Relaxed structures from a DFT study of interstitial Fe in Ta2O5 (C2/c)

They can include metastable forms and reference structures, such as a clean host or a free molecule. Learned potentials proposed many of the starting structures, and made any amorphous part.

A periodic cell (FeO50Ta20, charge +1, net moment 3 μB), relaxed in DD-RSH-CAM:
71
Lattice="6.4114 -7.3006 0.0282 -7.7548 -2.4335 5.341 -5.068 -7.3006 -5.3974" pbc="T T T"
Ta -0.786 -13.412 -4.131
O -5.396 -6.742 -4.052
Ta -3.601 -10.933 -3.985
Ta -3.585 -6.21 -3.92
O -1.768 -14.932 -3.378
O -1.773 -10.063 -3.382
O -4.242 -9.461 -2.852
O 2.119 -11.872 -2.827
O -0.777 -12.401 -2.607
O -7.194 -10 -2.629
O -0.821 -7.535 -2.601
O -3.264 -11.837 -2.062
O 3.145 -9.387 -1.996
O -3.295 -6.952 -2.04
Ta -1.413 -10.933 -1.451
Ta -7.831 -8.541 -1.497
Ta -1.413 -6.056 -1.459
O -6.066 -7.86 -1.388
Ta -4.174 -13.374 -1.327
O -6.056 -12.785 -1.311
O 0.367 -10.286 -1.337
Ta -4.295 -8.539 -1.271
O 0.344 -5.39 -1.337
Ta 2.153 -10.923 -1.219
Ta 2.126 -6.064 -1.229
O -2.477 -14.298 -0.725
O -8.851 -11.829 -0.743
O -2.431 -9.395 -0.705
O 3.984 -6.952 -0.656
O -2.443 -4.52 -0.702
O -4.931 -10.028 -0.207
O -4.918 -5.134 -0.161
O -4.983 -14.839 -0.056
O 1.494 -7.551 -0.114
O 1.495 -2.702 -0.147
O -7.847 -14.311 0.074
O -1.495 -11.918 0.075
O -7.881 -9.479 0.063
O -1.46 -7.026 0.088
O -1.443 -2.171 0.1
O -3.953 -12.572 0.621
O -10.375 -10.086 0.589
O -3.953 -7.651 0.637
O -3.936 -2.77 0.634
O 2.489 -5.186 0.685
Fe -6.142 -13.323 0.767
Ta -8.557 -10.944 1.198
Ta -2.081 -8.515 1.206
Ta -8.56 -6.085 1.212
Ta -2.078 -3.661 1.21
O -0.311 -9.197 1.306
O -6.76 -6.747 1.259
O -0.312 -4.32 1.339
O -6.789 -11.591 1.358
Ta -4.881 -10.842 1.444
Ta 1.456 -8.54 1.42
Ta -4.986 -6.124 1.364
O -3.075 -10.03 2.012
O -9.552 -7.638 1.968
O -3.108 -5.196 1.976
O -5.608 -4.628 2.499
O -5.625 -9.414 2.556
O 0.8 -7.07 2.553
O -8.547 -5.114 2.746
O -2.103 -7.543 2.756
O -4.6 -6.952 3.324
O -4.612 -2.118 3.309
Ta -2.822 -6.073 3.823
Ta -2.763 -10.928 3.923
O -0.98 -10.292 4.014
Ta -5.616 -3.664 4.033

A periodic cell (FeO50Ta20, net moment 2 μB), relaxed in DD-RSH-CAM:
71
Lattice="6.4114 -7.3006 0.0282 -7.7548 -2.4335 5.341 -5.068 -7.3006 -5.3974" pbc="T T T"
Ta -0.795 -13.402 -4.13
Ta -3.615 -10.942 -3.958
O -5.406 -6.747 -4.049
Ta -3.609 -6.192 -3.891
O -1.781 -14.932 -3.368
O -1.797 -10.061 -3.375
O 2.147 -11.897 -2.796
O -4.272 -9.466 -2.84
O -0.778 -12.409 -2.597
O -7.204 -10.004 -2.623
O -0.818 -7.542 -2.583
O -3.253 -11.834 -2.049
O 3.131 -9.387 -1.979
O -3.293 -6.977 -2.015
Ta -7.845 -8.537 -1.487
Ta -1.454 -10.956 -1.443
O 0.344 -10.289 -1.357
O -6.075 -7.868 -1.367
Ta -1.437 -6.064 -1.44
Ta -4.206 -13.399 -1.292
O -6.083 -12.767 -1.326
Ta -4.306 -8.55 -1.254
O 0.328 -5.397 -1.319
Ta 2.117 -10.906 -1.19
Ta 2.112 -6.058 -1.22
O -2.445 -14.288 -0.725
O -8.876 -11.835 -0.74
O -2.454 -9.398 -0.686
O 3.971 -6.957 -0.654
O -2.448 -4.534 -0.687
O -4.942 -10.041 -0.19
O -4.949 -5.133 -0.151
O -4.956 -14.851 -0.064
O 1.481 -7.558 -0.102
O 1.472 -2.706 -0.125
O -7.851 -14.304 0.098
O -1.495 -11.92 0.097
O -7.895 -9.481 0.07
O -1.468 -7.035 0.104
O -1.457 -2.183 0.109
O -3.969 -12.583 0.64
O -10.384 -10.103 0.611
O -3.941 -2.785 0.642
O -3.973 -7.654 0.652
O 2.47 -5.19 0.698
Fe -6.117 -13.348 0.793
Ta -8.584 -10.941 1.212
Ta -2.098 -8.529 1.218
Ta -8.573 -6.096 1.22
Ta -2.094 -3.675 1.226
O -6.819 -11.611 1.343
O -0.332 -9.21 1.318
O -6.771 -6.755 1.287
Ta 1.438 -8.527 1.442
Ta -4.997 -6.123 1.383
O -0.324 -4.335 1.353
Ta -4.918 -10.858 1.464
O -3.099 -10.038 2.028
O -9.548 -7.645 1.979
O -3.143 -5.204 1.967
O -5.63 -4.629 2.52
O -5.66 -9.429 2.57
O 0.773 -7.085 2.558
O -2.133 -7.55 2.763
O -8.559 -5.12 2.759
O -4.633 -6.961 3.328
O -4.628 -2.123 3.325
Ta -2.816 -6.06 3.834
Ta -2.779 -10.938 3.934
O -0.997 -10.296 4.029
Ta -5.628 -3.668 4.06

A periodic cell (FeO50Ta20, charge +3, net moment 5 μB), relaxed in DD-RSH-CAM:
71
Lattice="6.4114 -7.3006 0.0282 -7.7548 -2.4335 5.341 -5.068 -7.3006 -5.3974" pbc="T T T"
Ta -0.762 -13.383 -4.089
O -5.392 -6.733 -4.06
Ta -3.593 -11.005 -3.909
Ta -3.628 -6.052 -3.949
O -1.777 -14.937 -3.387
O -1.773 -10.067 -3.384
O -4.248 -9.472 -2.867
O 2.149 -11.888 -2.816
O -0.774 -12.416 -2.558
O -7.188 -9.999 -2.64
O -0.748 -7.538 -2.597
O -3.287 -11.844 -2.055
O 3.191 -9.405 -2.039
O -3.248 -6.959 -2.047
Ta -1.403 -10.917 -1.457
Ta -7.772 -8.532 -1.513
Ta -1.47 -6.121 -1.468
O -6.11 -12.733 -1.401
O 0.362 -10.255 -1.357
O -6.034 -7.843 -1.36
O 0.379 -5.354 -1.353
Ta -4.343 -13.387 -1.32
Ta 2.147 -10.906 -1.274
Ta -4.255 -8.537 -1.305
Ta 2.202 -6.226 -1.209
O -2.406 -14.274 -0.702
O -8.886 -11.826 -0.701
O -2.438 -9.385 -0.69
O 3.971 -6.987 -0.672
O -2.451 -4.549 -0.7
O -4.903 -14.866 -0.167
O -4.906 -10.005 -0.172
O 1.408 -7.606 -0.151
O -4.964 -5.105 -0.193
O 1.417 -2.788 -0.2
O -7.886 -9.493 0.037
O -7.904 -14.357 0.06
O -1.456 -11.89 0.095
O -1.456 -7.045 0.094
O -1.451 -2.198 0.064
O -3.925 -12.517 0.64
O -10.379 -10.092 0.628
O -3.957 -7.623 0.619
O -3.944 -2.761 0.634
O 2.463 -5.237 0.693
Ta -8.597 -6.118 1.04
Ta -8.478 -10.975 1.208
Ta -2.09 -8.545 1.226
Ta -2.088 -3.657 1.195
O -6.713 -11.631 1.298
Ta -4.846 -6.069 1.311
O -0.312 -4.322 1.329
Ta -4.942 -10.951 1.384
O -0.325 -9.182 1.371
Ta 1.461 -8.541 1.426
O -6.747 -6.636 1.469
O -9.524 -7.625 1.944
O -3.083 -10.106 1.985
O -3.179 -5.188 1.973
O -5.58 -9.496 2.518
O 0.796 -7.052 2.551
O -5.65 -4.652 2.663
O -2.255 -7.548 2.76
O -8.454 -5.218 2.809
O -4.607 -2.081 3.302
O -4.795 -6.946 3.372
Fe -6.83 -6.016 3.457
Ta -2.767 -10.94 3.894
Ta -2.82 -6.084 3.933
O -0.975 -10.312 4.031
Ta -5.552 -3.482 4.169
